Relaxed structures: Pmn21 WTe2(001) on R-3m Bi2Se3(0001)

2 cells of WTe2(001) on 3 of Bi2Se3(0001), with [110] along [10-10]; the film is strained by +2.7% and −0.9% in the plane and −1.2% along its normal. The learned potential PET-MAD placed the film on the substrate, for up to three pairs of terminations. DFT then relaxed up to 6 Å on each side of the interface, with the rest of the substrate held and the rest of the film rigid, and the same atoms of each slab alone.

The strained slab of Pmn21 WTe2(001) alone (16 Te and 8 W atoms), relaxed in r2SCAN+rVV10:
24
Lattice="0 7.1838 0 -6.2213 -3.5919 0 0 0 25.6" pbc="T T F"
Te -3.758 -1.922 7.152
Te -0.646 -0.125 7.151
Te -3.779 1.71 7.763
Te -0.665 3.505 7.757
W -5.022 3.856 9.102
W -1.911 5.655 9.099
W -4.556 -0.513 9.325
W -1.443 1.282 9.328
Te -5.8 1.635 10.647
Te -2.692 3.433 10.649
Te -5.818 -1.919 11.28
Te -2.708 -0.126 11.28
Te -4.355 2.725 14.27
Te -1.245 4.521 14.27
Te -4.338 -0.896 14.905
Te -1.228 0.9 14.905
W -6.2 2.325 16.23
W -3.09 4.121 16.23
W -3.543 1.336 16.451
W -0.433 3.132 16.451
Te -5.408 -2.624 17.795
Te -2.297 -0.828 17.795
Te -5.386 0.942 18.412
Te -2.276 2.738 18.412
